Relaxed surfaces of Hg3Na2Y2 (R-3m)

Miller indices refer to the conventional cell with roughly a = 5.1 Å, c = 22.7 Å. A slab's termination, or an adsorbate's site, needn't be the most stable one. Unless it was free, the lattice is the bulk crystal's, which may come from another functional.

A (0001) slab (6 Hg, 4 Na and 4 Y atoms), relaxed in r2SCAN+rVV10:
14
Lattice="5.1599 0 0 -2.58 4.4686 0 0 0 29.0743" pbc="T T F"
Na 0 0 7.369
Hg 0 2.979 8.758
Y 2.58 1.49 9.761
Hg 0 0 10.598
Y 0 2.979 11.834
Hg 2.58 1.49 13.061
Na 0 0 13.773
Na 0 2.979 15.302
Hg 2.58 1.49 16.013
Y 0 0 17.24
Hg 0 2.979 18.476
Y 2.58 1.49 19.314
Hg 0 0 20.316
Na 0 2.979 21.706

A (11-20) slab (15 Hg, 10 Na and 10 Y atoms), relaxed in r2SCAN+rVV10:
35
Lattice="8.1512 0 0 -3.2664 8.319 0 0 0 25.6199" pbc="T T F"
Na 2.645 1.399 7.094
Na 2.24 6.92 7.094
Y 6.329 2.437 7.743
Hg 0.934 3.875 7.719
Hg 3.95 4.444 7.719
Y -1.445 5.882 7.743
Hg 0 0 7.822
Hg 5.522 0.471 10.096
Hg -0.637 7.848 10.096
Na 3.646 2.896 10.215
Na 1.239 5.423 10.215
Y 0.376 1.782 10.293
Hg -1.633 4.159 10.273
Y 4.509 6.537 10.293
Hg 0 0 12.81
Na 2.851 1.091 12.81
Y 6.128 2.422 12.81
Hg 1.046 3.665 12.81
Hg 3.839 4.654 12.81
Y -1.243 5.897 12.81
Na 2.034 7.228 12.81
Y 0.376 1.782 15.326
Hg -1.633 4.159 15.347
Y 4.509 6.537 15.326
Na 3.646 2.896 15.405
Na 1.239 5.423 15.405
Hg 5.522 0.471 15.524
Hg -0.637 7.848 15.524
Hg 0 0 17.798
Y 6.329 2.437 17.877
Hg 0.934 3.875 17.901
Hg 3.95 4.444 17.901
Y -1.445 5.882 17.877
Na 2.645 1.399 18.526
Na 2.24 6.92 18.526

A (10-14) slab (24 Hg, 16 Na and 16 Y atoms), relaxed in r2SCAN+rVV10:
56
Lattice="9.6472 0 0 0 10.3199 0 0 0 29.358" pbc="T T F"
Hg 0.125 0 7.857
Y 1.45 2.664 8.539
Y 1.45 7.656 8.539
Hg 3.241 5.16 8.845
Hg 3.35 0 8.893
Na 5.208 2.653 8.93
Na 7.759 5.16 8.903
Na 5.208 7.666 8.93
Na 7.167 0 9.231
Hg 8.721 2.606 10.415
Hg 8.721 7.714 10.415
Y 0.99 0 10.786
Y 1.086 5.16 10.978
Hg 2.91 2.575 11.166
Hg 2.91 7.745 11.166
Y 4.561 5.16 11.633
Y 4.472 0 11.797
Hg 6.274 2.564 12.067
Hg 6.274 7.756 12.067
Na 7.802 0 12.635
Na 7.886 5.16 12.574
Na 0.395 2.507 13.144
Na 0.395 7.813 13.144
Hg 2.071 0 13.86
Hg 1.822 5.16 13.991
Y 3.832 2.705 14.173
Y 3.832 7.615 14.173
Hg 5.687 5.16 14.584
Hg 5.353 0 14.774
Y 7.207 2.455 15.185
Y 7.207 7.865 15.185
Hg 9.218 0 15.367
Hg 8.969 5.16 15.498
Na 0.997 2.653 16.214
Na 0.997 7.667 16.214
Na 3.237 5.16 16.723
Na 3.154 0 16.784
Hg 4.765 2.596 17.291
Hg 4.765 7.724 17.291
Y 6.568 5.16 17.561
Y 6.478 0 17.725
Hg 8.13 2.585 18.192
Hg 8.13 7.735 18.192
Y 0.307 0 18.38
Y 0.403 5.16 18.572
Hg 2.318 2.554 18.943
Hg 2.318 7.766 18.943
Na 3.872 5.16 20.127
Na 5.831 2.507 20.428
Na 5.831 7.813 20.428
Na 3.28 0 20.455
Hg 7.798 0 20.513
Hg 7.689 5.16 20.465
Y 9.589 2.496 20.819
Y 9.589 7.824 20.819
Hg 1.267 5.16 21.501

A (11-26) slab (15 Hg, 10 Na and 10 Y atoms), relaxed in r2SCAN+rVV10:
35
Lattice="8.9373 0 0 2.9791 9.1757 0 0 0 26.3833" pbc="T T F"
Hg 5.907 1.785 7.86
Na 6.52 7.76 8.003
Y 8.873 2.793 8.593
Hg 3.013 3.014 8.938
Na 10.325 8.458 8.944
Y 5.87 4.072 9.727
Hg 1.435 0.291 9.869
Na 2.782 5.849 10.141
Hg 8.612 5.422 10.215
Y 4.493 0.989 10.582
Hg 7.465 1.779 11.071
Na 5.936 7.109 11.357
Y 1.462 2.777 11.721
Hg 8.999 7.81 11.92
Hg 4.325 3.896 12.336
Y 2.98 8.74 12.583
Na 7.365 4.429 12.886
Hg 2.979 0.471 13.192
Na 10.509 5.688 13.497
Y 5.957 1.377 13.8
Hg 4.612 6.22 14.048
Hg 8.875 2.307 14.463
Y 7.475 7.34 14.663
Na 3.001 3.007 15.026
Hg 10.409 8.337 15.313
Y 4.445 9.128 15.801
Na 6.156 4.268 16.242
Hg 9.263 4.695 16.168
Hg 4.523 0.65 16.514
Y 3.067 6.045 16.657
Na 7.549 1.659 17.439
Hg 5.924 7.103 17.445
Y 9.002 7.324 17.791
Na 2.417 2.356 18.38
Hg 3.03 8.332 18.523

A (22-43) slab (39 Hg, 26 Na and 26 Y atoms), relaxed in r2SCAN+rVV10:
91
Lattice="8.9373 0 0 1.4895 15.3924 0 0 0 31.5978" pbc="T T F"
Na 7.537 4.825 7.367
Na 7.063 10.681 7.848
Na 2.351 12.499 7.757
Hg 1.538 6.176 7.897
Y 4.466 7.186 8.216
Hg 7.526 7.688 8.513
Y 1.356 9.038 8.985
Hg 4.268 10.087 8.979
Hg 5.036 12.874 9.096
Y 7.727 14.313 9.297
Na 8.864 2.414 9.506
Hg 1.734 14.854 9.597
Y 3.123 0.397 9.717
Hg 5.775 2.018 9.736
Na 3.145 4.049 9.662
Hg 6.028 5.051 10.174
Hg 9.574 11.929 10.401
Y 9.014 6.034 10.62
Hg 3.002 7.082 10.853
Y 6.03 8.088 11.129
Na 6.603 11.459 11.292
Hg 8.884 9.248 11.611
Na 3.163 9.948 11.701
Y 3.222 13.286 11.744
Hg 6.179 14.365 12.003
Hg 1.592 1.108 12.34
Y 9.124 15.224 12.256
Na 7.513 3.362 12.431
Na 4.575 1.954 12.512
Hg 1.6 4.06 12.648
Y 4.44 5.419 12.992
Hg 7.402 6.336 13.314
Y 1.456 7.324 13.582
Hg 4.459 8.438 13.935
Na 1.36 10.875 13.89
Hg 4.545 11.521 14.09
Na 7.377 9.314 14.167
Y 7.413 12.837 14.405
Hg 1.547 13.719 14.51
Y 4.483 14.686 14.71
Hg 5.993 0.567 14.938
Na 9.031 1.375 14.992
Na 3.063 2.755 15.106
Hg 6.01 3.623 15.168
Y 8.962 4.84 15.501
Hg 2.979 5.75 15.799
Y 5.933 6.66 16.096
Hg 8.886 7.878 16.43
Na 2.896 8.745 16.491
Na 5.865 10.125 16.606
Hg 8.902 10.933 16.66
Y 2.965 12.207 16.888
Hg 5.901 13.174 17.087
Y 8.972 14.056 17.193
Na 7.518 2.186 17.431
Hg 2.903 15.372 17.508
Na 4.598 0.625 17.708
Hg 1.499 3.062 17.663
Y 4.502 4.177 18.016
Hg 7.493 5.165 18.284
Y 1.518 6.082 18.606
Hg 4.358 7.441 18.95
Na 1.384 9.547 19.085
Na 7.382 8.139 19.167
Hg 4.366 10.393 19.258
Y 7.261 11.669 19.342
Hg 1.269 12.527 19.595
Na 2.795 1.552 19.897
Y 4.225 13.607 19.854
Hg 6.011 2.252 19.987
Na 8.293 0.041 20.306
Y 8.866 3.413 20.469
Hg 2.956 4.418 20.744
Y 5.882 5.467 20.978
Hg 6.811 14.964 21.197
Hg 8.868 6.449 21.423
Na 2.813 7.451 21.936
Hg 9.12 9.483 21.862
Y 2.835 11.104 21.881
Hg 5.714 12.039 22.001
Na 6.032 9.086 22.092
Y 8.658 12.579 22.301
Hg 2.411 14.019 22.502
Hg 1.69 1.414 22.619
Y 4.602 2.463 22.613
Hg 7.369 3.813 23.085
Y 1.493 4.314 23.382
Na 7.832 0.82 23.75
Hg 4.42 5.325 23.701
Na 5.097 14.394 23.841
Na 7.358 6.676 24.231

A (10-11) slab (24 Hg, 16 Na and 16 Y atoms), relaxed in r2SCAN+rVV10:
56
Lattice="8.1512 0 0 3.2664 9.7893 0 0 0 32.8397" pbc="T T F"
Hg 7.862 0.088 7.799
Na 4.986 1.095 8.01
Na 7.084 5.819 7.972
Y 1.435 2.359 9.01
Y 3.067 7.013 9.008
Hg 6.721 3.249 9.74
Hg 8.406 8.063 9.721
Hg 5.506 9.077 9.839
Hg 3.833 4.119 9.905
Y 7.516 0.207 10.784
Y 9.105 5.125 10.957
Na 5.843 6.241 11.146
Na 4.21 1.291 11.2
Hg 1.431 2.213 12.061
Hg 3.06 7.173 12.066
Na 6.737 3.156 12.748
Na 8.384 8.125 12.745
Y 3.481 4.287 13.252
Y 5.089 9.179 13.308
Hg 7.072 0.364 14.036
Hg 8.647 5.281 14.081
Hg 5.813 6.207 14.336
Hg 4.182 1.329 14.381
Y 1.248 2.34 15.191
Y 2.858 7.171 15.2
Na 7.701 8.295 15.727
Na 6.109 3.411 15.762
Hg 3.319 4.333 16.416
Hg 4.847 9.261 16.424
Na 6.941 0.394 17.078
Na 8.616 5.299 17.113
Y 3.652 1.464 17.648
Y 5.308 6.423 17.639
Hg 8.869 2.476 18.459
Hg 10.504 7.387 18.504
Hg 5.978 3.441 18.803
Hg 7.67 8.313 18.759
Y 3.077 4.416 19.532
Y 4.685 9.307 19.588
Na 6.313 0.649 20.092
Na 7.933 5.469 20.095
Hg 3.469 1.592 20.779
Hg 5.106 6.421 20.774
Na 8.841 2.514 21.64
Na 10.475 7.354 21.693
Y 7.213 8.469 21.883
Y 5.534 3.598 22.055
Hg 4.333 9.475 22.935
Hg 2.66 4.517 23
Hg 6.329 0.556 23.099
Hg 7.911 5.531 23.119
Y 3.464 1.446 23.83
Y 5.099 6.581 23.831
Na 8.065 2.71 24.83
Na 9.233 7.775 24.868
Hg 5.189 3.717 25.041
